Relaxed structures from a DFT study of the reaction Si-O + HBr → Si-Br + H-O of one molecule with one Si-O bond in organosilicate glass (SiCOH) with two methyl groups to three Si (modelled as Si27C18O45H54)

They can include metastable forms, forms that only their symmetry keeps from distorting, and reference structures, such as a clean host or a free molecule. Many lattices were held, and may come from another functional. Learned potentials proposed many of the starting structures, and made any amorphous part.

A cell of the film with the gas or its products, at a minimum along the reaction's path (1 Br, 18 C, 55 H, 45 O and 27 Si atoms), relaxed in r2SCAN+rVV10:
146
Lattice="12.579 0.0609 0.2249 0.062 11.8359 0.0011 0.2299 -0.0009 12.4264" pbc="T T T"
O 0.985 9.933 0.129
H 2.823 4.191 0.289
H 7.256 8.189 0.34
O 8.232 11.108 0.331
C 6.435 8.909 0.429
Si 2.474 9.322 0.355
Si 4.434 11.8 0.541
O 11.853 0.204 0.561
H 9.014 5.742 0.723
H 11.439 3.075 0.755
O 3.483 10.521 0.76
Si 2.178 1.937 1.042
H 5.632 8.452 1.015
O 3.667 1.291 1.141
C 10.922 9.377 1.105
C 2.302 3.764 1.151
H 1.312 4.225 1.228
H 5.948 6.3 1.17
Si 7.031 10.46 1.22
Si 12.296 10.584 1.179
H 5.452 4.603 1.288
O 5.827 11.559 1.321
H 10.632 6.015 1.389
H 1.961 7.157 1.439
H 9.984 9.817 1.445
C 9.661 5.551 1.586
H 9.811 4.47 1.662
H 4.301 5.886 1.673
C 2.452 8.093 1.728
H 11.149 8.503 1.725
C 5.35 5.592 1.75
H 2.867 4.023 2.051
H 3.462 7.857 2.076
O 1.246 1.395 2.245
O 0.167 10.827 2.506
H 9.017 1.726 2.553
H 1.907 8.509 2.583
O 7.603 10.2 2.721
O 8.47 7.736 2.974
Si 8.896 6.178 3.134
Si 0.412 0.416 3.212
O 7.57 5.286 3.486
Si 5.942 5.464 3.483
C 8.821 1.645 3.63
H 8.414 0.646 3.806
O 11.616 1.216 3.845
H 2.584 5.308 3.75
Si 8.231 9.14 3.78
H 10.569 9.948 3.816
H 8.055 2.385 3.884
O 5.244 4.171 4.171
H 0.878 5.481 4.217
O 9.921 6.064 4.405
O 5.599 6.773 4.412
O 1.297 0.126 4.541
C 9.779 9.76 4.547
Si 10.37 1.965 4.559
O 10.692 3.569 4.595
C 1.903 5.434 4.596
H 4.705 1.236 4.953
O 7.142 8.853 4.969
H 2.138 6.397 5.061
H 9.603 10.683 5.107
H 6.42 1.579 5.214
O 1.705 2.631 5.186
H 10.145 9.009 5.257
Si 10.214 4.863 5.45
C 5.413 1.748 5.609
Si 6.326 7.608 5.596
Si 5.113 3.552 5.683
Si 1.487 1.144 5.786
Si 2.113 4.083 5.824
O 10.275 1.486 6.121
O 3.664 3.978 6.311
O 8.873 4.496 6.288
O 7.375 6.653 6.413
H 1.135 8.179 6.38
H 12.33 9.306 6.354
H 7.361 11.211 6.418
O 11.394 5.317 6.463
H 5.359 1.288 6.599
O 6.239 4.264 6.613
O 5.227 8.141 6.637
O 2.737 0.727 6.71
O 0.174 1.07 6.71
C 0.202 8.536 6.833
Si 7.549 5.12 7
O 1.143 4.322 7.12
H 12.101 7.75 7.163
H 8.885 10.821 7.238
H 8.196 0.639 7.271
O 4.107 10.401 7.285
C 7.975 11.42 7.302
Si 11.287 1.606 7.381
H 8.511 7.685 7.576
Si 12.143 4.572 7.719
Si 2.977 11.417 7.838
O 11.393 3.13 7.915
Si 4.875 9.108 7.879
O 1.6 10.632 8.017
Si 0.618 9.407 8.394
Br 9.492 8.266 8.458
O 10.754 0.632 8.551
O 6.197 9.627 8.648
C 7.709 5.107 8.829
Si 7.001 11.047 8.807
O 3.935 8.284 8.888
O 5.905 0.465 9
H 4.437 3.139 9.048
H 7.613 4.075 9.184
H 8.664 5.506 9.176
H 12.441 6.515 9.203
O 3.324 0.221 9.258
H 2.585 5.547 9.337
C 12.011 5.515 9.282
H 6.908 5.696 9.291
O 11.907 10.15 9.346
O 1.352 8.415 9.458
H 10.972 5.612 9.608
Si 11.427 11.625 9.8
Si 4.647 0.873 9.945
Si 2.806 7.912 9.994
C 4.463 2.698 10.052
H 12.564 4.981 10.06
O 7.84 10.904 10.187
H 8.544 2.154 10.322
C 2.796 6.093 10.262
O 12.595 0.641 10.439
H 3.517 2.947 10.544
H 5.279 3.17 10.609
H 3.772 5.762 10.634
O 10.278 11.453 10.911
H 2.04 5.812 11.004
C 8.266 1.685 11.272
Si 8.721 11.719 11.276
O 4.896 0.18 11.393
H 7.194 1.839 11.431
O 3.188 8.678 11.373
H 10.871 2.885 11.609
H 12.435 3.699 11.717
H 6.282 9.109 11.848
Si 12.726 1.269 11.937
O 1.73 1.44 12.059
H 8.794 2.201 12.08
C 11.839 2.874 12.117
H 11.007 9.043 12.498

A cell of the film with the gas or its products, at a minimum along the reaction's path (1 Br, 18 C, 55 H, 45 O and 27 Si atoms), relaxed in r2SCAN+rVV10:
146
Lattice="12.579 0.0609 0.2249 0.062 11.8359 0.0011 0.2299 -0.0009 12.4264" pbc="T T T"
O 0.975 9.788 0.06
H 2.931 4.248 0.324
Si 2.49 9.257 0.303
O 8.193 11.158 0.282
O 11.937 0.152 0.448
H 7.282 8.179 0.378
C 6.451 8.888 0.45
Si 4.394 11.771 0.481
H 8.952 5.941 0.606
O 3.425 10.512 0.727
O 3.665 1.292 1.048
Si 2.208 2.007 1.008
H 6.035 6.239 1.075
H 5.671 8.445 1.077
C 10.895 9.442 1.149
Si 12.345 10.547 1.112
H 11.634 3.075 1.2
C 2.405 3.819 1.182
H 5.517 4.552 1.22
H 10.59 6.249 1.194
Si 7.019 10.473 1.188
H 1.434 4.314 1.278
O 5.788 11.542 1.263
H 9.859 4.653 1.419
C 9.655 5.727 1.419
H 2.079 7.066 1.375
H 10.012 9.966 1.52
H 4.384 5.857 1.583
C 5.427 5.549 1.667
C 2.523 8.023 1.672
H 11.089 8.578 1.793
H 3.54 7.835 2.026
H 2.988 4.032 2.082
O 1.273 1.443 2.2
O 0.298 10.819 2.405
H 9.051 1.858 2.462
H 1.953 8.411 2.523
O 7.612 10.252 2.685
Si 8.958 6.229 3.04
O 8.502 7.786 2.99
Si 0.477 0.403 3.136
O 7.655 5.3 3.388
Si 6.026 5.455 3.401
C 8.87 1.707 3.533
H 8.456 0.701 3.651
O 11.642 1.14 3.746
H 8.116 2.437 3.847
H 2.752 5.372 3.763
Si 8.218 9.195 3.764
H 10.541 10.03 3.816
O 5.357 4.16 4.121
H 0.999 5.327 4.055
O 10.051 6.034 4.242
O 5.657 6.774 4.301
O 1.36 0.116 4.463
Si 10.435 1.951 4.456
O 10.842 3.536 4.495
C 1.979 5.396 4.536
C 9.752 9.833 4.545
H 4.802 1.251 4.915
O 7.09 8.909 4.916
H 2.046 6.371 5.03
H 9.575 10.749 5.115
H 6.513 1.557 5.244
O 1.864 2.585 5.161
H 10.122 9.071 5.241
Si 10.335 4.85 5.309
Si 6.388 7.578 5.512
C 5.494 1.754 5.596
Si 5.227 3.567 5.644
Si 1.569 1.1 5.728
Si 2.222 4.06 5.776
O 10.322 1.455 6.014
O 8.984 4.471 6.12
O 7.516 6.64 6.205
O 3.775 4 6.27
O 11.497 5.322 6.343
H 7.407 11.057 6.407
O 0.236 1.066 6.625
H 5.387 1.302 6.585
O 6.365 4.272 6.561
O 5.299 7.976 6.628
O 2.783 0.593 6.659
H 12.734 7.962 6.849
H 11.738 9.418 6.755
Si 7.693 5.148 6.854
O 1.221 4.294 7.051
O 4.131 10.234 7.192
H 8.427 0.297 7.312
Si 11.339 1.6 7.268
H 8.799 10.392 7.276
C 8.011 11.151 7.316
C 12.121 8.652 7.439
Si 12.213 4.559 7.61
Si 2.966 11.22 7.726
O 11.438 3.129 7.775
H 11.267 8.098 7.839
Si 4.87 8.945 7.838
O 1.576 10.426 7.793
O 10.798 0.631 8.439
Si 0.509 9.442 8.521
C 7.951 5.207 8.665
O 6.152 9.478 8.68
H 4.191 2.897 8.815
O 3.878 8.145 8.814
Si 6.952 10.899 8.781
O 5.868 0.319 8.941
H 8.817 5.818 8.922
H 8.11 4.196 9.054
C 12.037 5.457 9.196
H 7.083 5.639 9.174
H 12.507 6.442 9.196
O 3.341 11.785 9.195
H 2.481 5.489 9.374
H 10.982 5.569 9.459
O 1.32 8.409 9.482
O 12.098 10.419 9.656
Si 4.565 0.713 9.846
C 4.308 2.531 9.842
Si 11.418 11.864 9.839
H 12.515 4.858 9.98
Si 2.775 7.86 9.972
H 7.921 2.043 10.101
O 7.827 10.788 10.171
H 5.147 3.067 10.297
C 2.707 6.05 10.287
H 8.669 9.207 10.294
O 12.428 1.09 10.442
H 3.393 2.781 10.387
Br 9.518 8.032 10.399
H 3.678 5.704 10.66
O 10.177 11.713 10.852
H 1.948 5.804 11.037
C 7.928 1.678 11.133
Si 8.608 11.783 11.226
O 4.846 0.104 11.324
O 3.244 8.648 11.316
H 6.912 1.754 11.531
H 8.565 2.344 11.724
H 6.267 9.03 11.872
Si 12.681 1.428 12.015
O 1.702 1.608 12.022
H 12.04 3.82 12.026
H 10.662 2.768 12.364
C 11.731 2.91 12.55
H 10.896 9.081 12.569

A cell of the film with the gas or its products, at a minimum along the reaction's path (1 Br, 18 C, 55 H, 45 O and 27 Si atoms), relaxed in r2SCAN+rVV10:
146
Lattice="12.579 0.0609 0.2249 0.062 11.8359 0.0011 0.2299 -0.0009 12.4264" pbc="T T T"
H 3.157 4.065 0.157
C 6.356 8.802 0.212
Si 2.338 9.363 0.228
O 8.251 10.874 0.157
H 7.106 8.007 0.292
H 9.242 1.843 0.367
O 11.774 0.406 0.507
H 11.651 3.394 0.513
Si 4.35 11.738 0.464
H 5.421 8.442 0.644
H 9.48 5.88 0.696
O 3.507 10.382 0.7
Si 2.218 1.973 1.046
C 10.984 9.485 1.033
Si 6.975 10.345 1.006
O 5.838 11.513 1.044
C 2.602 3.771 1.053
H 1.695 4.381 1.114
Si 12.282 10.775 1.077
H 1.176 7.463 1.237
O 3.591 1.129 1.261
H 10.001 9.873 1.299
C 2.039 8.081 1.515
C 9.971 5.645 1.645
H 10.977 6.076 1.627
H 2.897 7.415 1.631
H 10.068 4.558 1.719
H 11.244 8.68 1.728
H 3.226 4.001 1.924
H 4.874 6.43 2.105
O 1.161 1.65 2.233
O 0.195 11.006 2.388
H 1.828 8.537 2.489
O 7.486 10.15 2.535
H 8.845 1.248 2.726
H 5.681 7.846 2.794
O 8.623 7.828 2.92
C 5.173 6.912 3.042
Si 8.998 6.255 3.076
Si 0.38 0.575 3.151
O 7.605 5.398 3.178
H 10.329 10.659 3.516
H 4.267 7.161 3.602
Si 8.287 9.263 3.618
H 2.625 5.241 3.74
O 11.554 1.29 3.826
C 8.702 1.53 3.774
H 8.021 2.388 3.798
Si 6.251 5.786 4.009
H 5.908 1.596 4.238
H 8.211 0.693 4.276
H 4.15 1.607 4.272
H 0.98 5.578 4.324
C 9.813 10.058 4.266
O 1.29 0.238 4.448
O 5.428 4.454 4.393
O 10.505 3.601 4.532
O 9.821 6.106 4.482
Si 10.294 1.984 4.572
C 2.024 5.453 4.629
H 10.506 9.278 4.603
C 5.043 1.737 4.893
O 7.239 9.024 4.857
H 2.371 6.405 5.047
H 9.591 10.698 5.126
O 1.668 2.694 5.252
O 6.761 6.498 5.396
Si 10.109 4.864 5.479
H 5.046 0.948 5.647
Si 5.129 3.419 5.627
Si 1.496 1.168 5.753
Si 2.178 4.115 5.88
Si 7.004 7.948 6.031
O 10.304 1.559 6.153
H 0.712 7.893 6.249
O 3.73 3.908 6.35
H 12.108 9.251 6.269
O 8.813 4.513 6.376
O 11.388 5.243 6.403
H 7.107 11.118 6.441
O 2.778 0.698 6.604
O 0.206 1.015 6.703
O 6.351 3.507 6.687
H 7.751 0.817 6.944
O 5.757 8.34 6.941
C 12.503 8.52 6.983
O 1.195 4.442 7.154
H 11.701 7.824 7.23
O 4.269 10.446 7.25
H 8.697 11.146 7.231
C 7.704 11.601 7.224
Br 8.844 8.02 7.3
Si 11.346 1.624 7.388
Si 7.617 4.176 7.445
O 1.678 10.437 7.638
Si 12.17 4.612 7.696
Si 2.994 11.344 7.689
O 11.528 3.13 7.948
Si 5.05 9.27 8.05
O 7.035 5.516 8.178
Si 0.62 9.352 8.2
H 8.679 2.113 8.375
H 7.658 6.205 8.44
O 10.781 0.65 8.541
C 8.268 3.053 8.745
H 3.968 3.155 8.92
O 4.023 8.364 8.878
Si 6.874 11.44 8.857
O 5.67 0.759 8.975
O 6.158 9.962 9.007
H 12.454 6.575 9.149
O 3.136 0.11 9.171
H 2.668 5.561 9.155
C 11.876 5.649 9.178
H 10.813 5.909 9.248
O 1.385 8.345 9.222
O 12.04 10.204 9.245
H 9.066 3.57 9.29
H 7.465 2.817 9.45
Si 11.5 11.629 9.757
Si 4.334 0.961 9.886
C 3.964 2.756 9.941
Si 2.816 7.908 9.864
H 12.149 5.119 10.092
C 2.859 6.089 10.095
O 7.867 11.59 10.112
O 12.638 0.683 10.404
H 2.991 2.968 10.387
H 4.734 3.295 10.503
H 3.842 5.774 10.459
H 2.106 5.768 10.823
O 10.35 11.356 10.846
H 9.038 2.467 11.19
O 4.615 0.278 11.327
H 11.136 3.196 11.342
H 0.229 3.707 11.259
O 3.034 8.68 11.268
Si 8.879 11.835 11.343
H 6.41 8.997 11.573
Si 12.77 1.383 11.87
C 12.064 3.083 11.905
C 8.778 1.734 11.953
O 1.765 1.463 12.069
H 7.771 1.966 12.318
H 11.136 9.069 12.45
O 1.204 10.212 12.393

A cell of the film after the reaction (1 Br, 18 C, 55 H, 45 O and 27 Si atoms), relaxed in r2SCAN+rVV10:
146
Lattice="12.579 0.0609 0.2249 0.062 11.8359 0.0011 0.2299 -0.0009 12.4264" pbc="T T T"
H 3.1 4.083 0.148
C 6.283 8.764 0.231
Si 2.328 9.367 0.217
H 7.018 7.955 0.305
H 9.283 1.74 0.39
H 11.552 3.369 0.395
Si 4.352 11.745 0.445
O 11.766 0.4 0.508
H 9.503 5.767 0.738
H 5.351 8.43 0.689
O 3.483 10.405 0.679
Si 2.213 1.964 1.036
C 2.555 3.771 1.044
C 10.952 9.487 1.042
Si 6.95 10.308 0.98
O 5.833 11.495 1.035
H 1.633 4.357 1.112
Si 12.258 10.767 1.086
O 3.606 1.149 1.234
H 1.222 7.433 1.224
H 9.969 9.882 1.296
C 2.067 8.074 1.502
H 10.99 6.097 1.648
H 2.944 7.433 1.617
C 10.01 5.612 1.695
H 11.202 8.686 1.746
H 10.172 4.537 1.827
H 3.175 4.014 1.914
H 4.881 6.394 2.118
O 1.172 1.622 2.231
O 0.164 11 2.4
H 1.845 8.524 2.476
O 7.504 10.133 2.499
H 8.683 1.976 2.769
H 5.688 7.82 2.789
O 8.634 7.81 2.913
C 5.182 6.887 3.049
Si 9.012 6.241 3.1
Si 0.358 0.575 3.15
O 7.62 5.382 3.199
H 10.34 10.645 3.514
H 4.278 7.139 3.61
Si 8.292 9.25 3.596
O 11.532 1.313 3.795
C 8.684 1.673 3.822
H 2.624 5.261 3.764
H 8.37 0.628 3.875
Si 6.264 5.772 4.024
H 5.894 1.601 4.235
H 4.139 1.609 4.296
H 7.932 2.285 4.333
C 9.806 10.055 4.26
O 5.439 4.447 4.419
H 0.985 5.61 4.357
O 1.243 0.242 4.466
O 9.818 6.118 4.518
Si 10.309 2.017 4.591
O 10.56 3.628 4.596
H 10.489 9.279 4.624
C 2.029 5.47 4.657
O 7.236 9.017 4.831
C 5.04 1.735 4.905
H 2.388 6.413 5.084
H 9.565 10.706 5.106
O 1.672 2.703 5.239
O 6.772 6.497 5.406
Si 10.114 4.886 5.526
H 5.055 0.94 5.652
Si 5.128 3.413 5.651
Si 1.492 1.182 5.755
Si 2.176 4.116 5.892
Si 7.008 7.957 6.02
O 10.33 1.543 6.157
H 0.77 7.947 6.164
H 12.134 9.28 6.22
O 3.726 3.904 6.367
O 8.807 4.51 6.398
H 7.095 11.132 6.393
O 11.372 5.289 6.469
O 2.787 0.704 6.583
O 0.228 1.057 6.742
O 6.347 3.498 6.716
H 7.724 0.84 6.885
O 5.759 8.353 6.925
C 12.544 8.536 6.912
H 11.758 7.811 7.131
O 1.185 4.425 7.164
O 4.264 10.45 7.239
H 8.689 11.181 7.172
C 7.69 11.624 7.17
Br 8.842 8.039 7.296
Si 11.351 1.631 7.409
Si 7.614 4.175 7.472
O 1.673 10.464 7.638
Si 12.168 4.617 7.733
Si 2.998 11.359 7.678
O 11.5 3.142 7.969
Si 5.058 9.283 8.038
O 7.034 5.515 8.204
Si 0.628 9.347 8.158
H 8.664 2.104 8.391
H 7.648 6.229 8.419
O 10.791 0.647 8.555
C 8.267 3.048 8.768
Si 6.884 11.462 8.815
H 3.983 3.18 8.936
O 4.044 8.374 8.879
O 5.683 0.781 8.955
O 6.17 9.985 8.982
H 12.389 6.624 9.123
O 3.149 0.132 9.154
H 2.678 5.562 9.156
C 11.909 5.648 9.226
O 1.4 8.336 9.171
O 12.018 10.162 9.195
H 9.077 3.554 9.306
H 10.836 5.807 9.386
H 7.47 2.817 9.481
Si 11.504 11.585 9.745
Si 2.822 7.916 9.845
Si 4.35 0.974 9.873
C 3.974 2.766 9.951
O 7.904 11.618 10.046
H 12.315 5.178 10.122
C 2.87 6.098 10.091
O 12.663 0.601 10.402
H 2.994 2.963 10.391
H 4.733 3.305 10.53
H 3.852 5.786 10.459
H 2.116 5.786 10.822
O 10.359 11.307 10.838
H 9.049 2.428 11.247
H 11.177 3.136 11.169
H 0.245 3.663 11.216
O 3.011 8.701 11.245
O 4.638 0.276 11.307
Si 8.882 11.793 11.314
H 6.317 8.946 11.593
Si 12.772 1.345 11.848
C 12.055 3.04 11.813
C 8.8 1.669 11.988
O 1.762 1.44 12.063
H 7.801 1.891 12.381
O 1.176 10.191 12.407
H 11.108 9.061 12.462
O 8.436 10.789 12.503

A cell of the film after the gas was taken out (18 C, 54 H, 45 O and 27 Si atoms), relaxed in r2SCAN+rVV10:
144
Lattice="12.579 0.0609 0.2249 0.062 11.8359 0.0011 0.2299 -0.0009 12.4264" pbc="T T T"
O 0.96 9.655 0.137
H 7.368 8.231 0.282
Si 2.51 9.219 0.337
O 8.181 11.226 0.28
O 12.007 0.088 0.368
H 2.939 4.277 0.396
C 6.507 8.899 0.388
Si 4.362 11.77 0.475
H 9.052 5.942 0.677
O 3.37 10.531 0.744
O 3.648 1.304 1.037
Si 2.19 2.017 0.988
H 5.763 8.398 1.016
H 6.023 6.146 1.136
C 10.84 9.447 1.078
Si 12.331 10.504 1.099
H 11.605 2.973 1.242
C 2.365 3.826 1.21
Si 7.019 10.492 1.156
O 5.756 11.522 1.248
H 1.382 4.307 1.252
H 5.557 4.446 1.322
H 10.681 6.231 1.309
H 2.2 7.021 1.417
H 9.96 10 1.41
H 9.916 4.652 1.527
C 9.73 5.729 1.511
H 4.393 5.728 1.681
C 2.64 7.984 1.697
H 10.975 8.575 1.726
C 5.445 5.449 1.751
H 3.675 7.813 2.002
O 1.228 1.422 2.141
H 2.882 4.029 2.151
O 0.211 10.821 2.406
H 9.024 1.888 2.476
H 2.102 8.359 2.575
O 7.61 10.258 2.652
O 8.513 7.8 3.027
Si 0.436 0.412 3.111
Si 8.993 6.252 3.11
O 7.701 5.306 3.444
C 8.845 1.722 3.545
Si 6.071 5.433 3.477
H 8.441 0.711 3.65
O 11.626 1.19 3.741
Si 8.204 9.229 3.758
H 10.513 10.084 3.795
H 8.082 2.439 3.866
H 2.834 5.409 3.871
H 1.078 5.363 4.142
O 5.45 4.167 4.282
O 10.07 6.08 4.332
O 5.679 6.793 4.304
O 1.354 0.14 4.417
Si 10.408 1.97 4.47
O 10.787 3.561 4.539
C 9.734 9.881 4.535
C 2.053 5.416 4.636
O 7.052 8.971 4.894
H 5.003 1.29 5.133
H 9.558 10.794 5.11
O 1.956 2.59 5.164
H 2.119 6.379 5.154
H 10.119 9.119 5.223
Si 10.34 4.877 5.383
Si 6.388 7.628 5.505
H 6.685 1.656 5.552
Si 1.593 1.104 5.692
C 5.642 1.827 5.84
Si 5.306 3.626 5.823
Si 2.277 4.047 5.842
O 10.312 1.45 6.02
O 8.999 4.546 6.237
O 7.559 6.733 6.184
O 3.814 4.006 6.387
O 11.54 5.301 6.392
H 7.373 11.062 6.42
O 2.779 0.544 6.626
O 0.249 1.104 6.571
O 5.295 7.978 6.631
H 5.497 1.39 6.831
O 6.387 4.415 6.754
Si 7.734 5.297 6.945
H 12.623 7.942 6.919
H 11.605 9.387 6.887
O 1.239 4.225 7.097
O 4.072 10.183 7.228
H 8.411 0.277 7.331
Si 11.35 1.579 7.259
H 8.761 10.371 7.274
C 7.981 11.137 7.327
C 12.044 8.628 7.545
Si 12.235 4.512 7.655
Si 2.922 11.199 7.728
O 11.429 3.097 7.81
O 1.512 10.432 7.799
Si 4.856 8.919 7.862
H 11.223 8.062 7.997
O 10.845 0.557 8.4
Si 0.49 9.435 8.573
C 8.039 5.567 8.738
O 6.133 9.461 8.697
H 4.14 2.887 8.818
O 3.891 8.08 8.837
Si 6.934 10.885 8.804
O 5.814 0.288 8.928
H 8.834 6.305 8.888
H 8.33 4.639 9.24
C 12.068 5.41 9.244
H 7.135 5.951 9.222
H 12.577 6.377 9.248
O 3.284 11.79 9.19
H 2.48 5.46 9.443
H 11.015 5.564 9.498
O 1.341 8.407 9.503
O 12.096 10.398 9.744
Si 4.525 0.699 9.837
C 4.285 2.519 9.84
Si 11.418 11.859 9.845
H 12.515 4.794 10.032
Si 2.786 7.84 10.003
H 7.932 2.087 10.075
O 7.798 10.821 10.179
H 5.142 3.047 10.269
C 2.695 6.036 10.349
O 12.422 1.115 10.409
H 3.388 2.778 10.411
H 3.66 5.692 10.739
O 10.163 11.758 10.84
C 7.916 1.714 11.105
H 1.926 5.806 11.093
Si 8.587 11.81 11.202
O 4.796 0.085 11.316
O 3.264 8.647 11.334
H 6.89 1.786 11.478
H 8.536 2.378 11.717
H 6.301 9.051 11.821
Si 12.688 1.417 11.988
O 1.702 1.653 11.983
H 11.928 3.776 12.089
H 10.617 2.637 12.429
H 10.879 9.097 12.484
C 11.681 2.836 12.592

A cell of the film with the gas or its products, at a minimum along the reaction's path (1 Br, 18 C, 55 H, 45 O and 27 Si atoms), relaxed in r2SCAN+rVV10:
146
Lattice="12.1381 -0.1756 0.0355 -0.1779 12.2876 0.3125 0.0369 0.3095 12.2571" pbc="T T T"
H 10.754 5.112 0.369
C 4.323 10.673 0.513
H 9.177 3.198 0.553
H 3.863 9.677 0.552
C 9.691 2.254 0.747
O 1.819 11.904 0.712
H 8.937 1.469 0.867
H 5.334 10.604 0.921
O 7.028 4.607 1.046
Si 10.597 9.299 1.005
O 4.038 1.103 1.083
O 4.636 6.834 1.202
Si 5.439 1.868 1.262
C 11.298 5.161 1.317
O 11.658 10.513 1.282
H 8.547 10.607 1.328
H 11.969 4.299 1.353
H 8.223 8.866 1.369
Si 3.263 11.87 1.423
Si 0.082 6.909 1.458
O 6.582 0.814 1.741
H 10.213 2.354 1.704
O 11.166 7.951 1.698
C 8.93 9.643 1.678
H 10.566 5.065 2.126
O 5.366 3.067 2.365
Si 6.5 4.242 2.561
O 1.045 6.785 2.76
Si 4.927 6.861 2.777
H 8.932 9.667 2.772
O 3.088 11.503 2.995
H 11.655 -0.075 3.147
Si 6.994 -0.014 3.068
O 5.824 8.157 3.144
O 8.599 0.055 3.233
H 8.426 2.879 3.226
O 5.773 5.547 3.228
O 6.351 10.735 3.15
O 2.13 9.101 3.384
O 3.548 6.87 3.611
C 7.873 3.72 3.654
H 8.576 4.543 3.822
Si 2.071 7.52 3.753
H 1.237 1.19 3.901
H 11.042 10.553 3.855
H 0.937 2.927 4.127
Si 5.846 9.489 4.057
Si 2.907 10.337 4.089
H 2.566 2.27 4.327
H 10.843 6.03 4.34
C 11.083 11.571 4.253
O 6.276 0.592 4.383
C 1.503 2.064 4.498
H 7.497 3.4 4.631
O 4.356 9.801 4.594
H 10.755 7.757 4.712
Si 9.432 12.115 4.819
H 6.329 5.811 5.133
H 11.793 11.561 5.086
C 10.858 6.76 5.155
O 9.64 1.243 5.309
O 1.573 7.349 5.271
O 6.828 9.297 5.317
O 2.12 10.872 5.387
H 9.98 6.582 5.787
O 8.812 10.957 5.779
Si 5.821 0.404 5.946
O 4.239 0.096 5.961
H 10.149 4.193 6.054
Si 0.274 6.817 6.1
Si 1.213 1.842 6.306
H 5.658 2.794 6.454
O 0.58 5.272 6.516
Br 6.734 5.976 6.504
Si 7.517 10.253 6.457
Si 10.186 1.847 6.722
Si 2.709 11.607 6.734
O 11.79 1.665 6.771
H 3.692 5.583 6.832
O 1.813 0.441 6.875
C 6.145 1.927 6.914
C 9.748 3.619 6.893
H 8.67 3.791 6.938
O 6.444 11.409 6.882
H 7.214 2.131 7.009
O 1.963 3.068 7.072
O 0.162 7.747 7.423
H 8.722 8.463 7.532
Si 1.601 4.565 7.579
H 3.721 9.627 7.747
H 10.2 4.016 7.809
C 3.148 5.538 7.78
O 9.493 0.971 7.904
H 5.733 1.816 7.924
C 8.01 9.218 7.88
H 2.938 6.565 8.095
C 3.019 10.4 8.078
H 7.143 8.699 8.296
H 2.089 9.911 8.382
H 3.817 5.087 8.523
H 8.491 9.802 8.669
O 0.758 4.443 8.97
H 9.662 6.924 8.954
Si 11.984 7.747 9.032
H 3.44 10.894 8.96
O 11.72 9.339 9.268
Si 9.433 0.421 9.421
H 7.093 4.247 9.538
H 10.776 5.671 9.534
H 6.963 11.841 9.535
C 10.541 6.739 9.581
O 1.19 7.504 9.811
O 10.056 11.292 9.795
C 7.688 0.163 9.949
H 2.019 1.774 10.02
H 7.164 1.119 10.057
H 3.286 3.008 10.126
H 6.181 7.82 10.058
O 10.165 1.495 10.393
H 8.082 5.445 10.383
Si 11.186 10.328 10.415
Si 1.079 3.991 10.499
C 7.623 4.455 10.476
C 2.345 2.664 10.571
H 8.425 3.717 10.575
H 10.271 6.995 10.611
O 0.254 11.406 11.007
C 6.102 8.012 11.133
O 11.802 3.375 11.201
Si 1.797 6.913 11.178
O 3.368 7.276 11.195
H 7.471 11.944 11.233
O 1.6 5.314 11.295
H 5.872 9.072 11.271
H 2.557 2.374 11.604
O 5.149 5.358 11.553
H 7.083 7.816 11.58
O 10.551 9.441 11.631
Si 10.922 2.104 11.689
H 4.424 11.273 11.716
Si 6.43 4.398 11.869
Si 4.803 6.927 11.851
O 5.918 2.859 12.109
O 11.939 0.995 12.3
O 1.048 7.604 12.434
Si 0.338 12.022 12.517
